Relaxed structures: Si0.84375Ge0.15625/Si0.96875Ge0.03125 on Si(001)

Each layer is strained to the substrate's lattice, and an alloy is one quasirandom cell.

A superlattice of the two layers (Ge9Si87), relaxed in r2SCAN:
96
Lattice="7.682 0 0 0 7.682 0 0 0 32.7788" pbc="T T T"
Si 0.001 0 0.7
Ge 3.841 0.006 0.693
Si 0.024 3.841 0.679
Si 3.817 3.836 0.669
Si 1.9 0.003 2.079
Si 5.783 0.003 2.08
Si 1.924 3.837 2.056
Ge 5.758 3.838 2.057
Si 1.918 1.924 3.434
Si 1.941 5.757 3.415
Si 5.741 5.781 3.436
Si 5.765 1.901 3.455
Si 0.004 1.92 4.804
Si 3.837 1.917 4.798
Ge 0.004 5.762 4.81
Si 3.837 5.765 4.804
Si 0.003 0.029 6.188
Si 3.838 0.006 6.167
Si 0 3.812 6.182
Si 3.841 3.835 6.161
Si 1.924 0.012 7.533
Si 5.758 0.012 7.534
Si 1.921 3.83 7.527
Si 5.761 3.83 7.528
Si 1.92 1.921 8.906
Si 5.762 1.925 8.911
Si 1.916 5.762 8.858
Si 5.766 5.759 8.864
Si 0.004 1.917 10.278
Si 3.837 1.941 10.256
Ge 3.838 5.74 10.253
Ge 0.003 5.765 10.275
Si 3.817 3.813 11.645
Si 0.001 0.025 11.673
Ge 3.841 0.03 11.67
Si 0.024 3.817 11.65
Si 1.899 0.012 13.05
Si 1.923 3.828 13.026
Ge 5.759 3.829 13.027
Si 5.783 0.013 13.051
Si 1.917 1.924 14.414
Si 5.766 1.902 14.435
Si 1.941 5.757 14.375
Si 5.741 5.781 14.396
Si 0.004 1.922 15.785
Si 3.837 1.917 15.775
Ge 0.003 5.759 15.773
Si 3.837 5.765 15.763
Si 3.841 3.842 17.128
Si 3.838 7.68 17.132
Si 0.004 0.021 17.156
Si 0 3.819 17.161
Si 1.926 0.002 18.498
Si 5.756 0.002 18.499
Si 1.928 3.838 18.501
Si 5.754 3.838 18.502
Si 1.925 1.916 19.857
Si 5.757 1.92 19.862
Si 1.922 5.765 19.852
Si 5.76 5.762 19.858
Si 0.004 1.916 21.212
Si 3.837 1.916 21.22
Si 0.004 5.765 21.212
Si 3.837 5.765 21.215
Si 0.001 -0.001 22.579
Si 0.024 3.841 22.558
Si 3.817 3.842 22.561
Si 3.84 7.681 22.582
Si 1.92 0 23.94
Si 5.762 0 23.941
Si 1.92 3.841 23.939
Ge 5.762 3.841 23.94
Si 1.921 1.919 25.3
Si 5.761 1.896 25.32
Si 1.921 5.762 25.3
Si 5.761 5.785 25.321
Si 0.004 1.916 26.665
Si 3.837 1.916 26.667
Si 0.004 5.766 26.665
Si 3.837 5.766 26.668
Si 0.003 0 28.028
Si 3.838 0 28.03
Si 0 3.841 28.016
Si 3.841 3.841 28.023
Si 1.916 3.843 29.378
Si 5.766 3.843 29.379
Si 1.919 7.681 29.385
Si 5.763 7.681 29.386
Si 1.913 1.921 30.735
Si 5.768 1.925 30.74
Si 1.916 5.761 30.74
Si 5.766 5.758 30.746
Si 0.003 1.918 32.109
Si 3.837 1.941 32.078
Si 3.837 5.743 32.087
Si 0.004 5.764 32.109
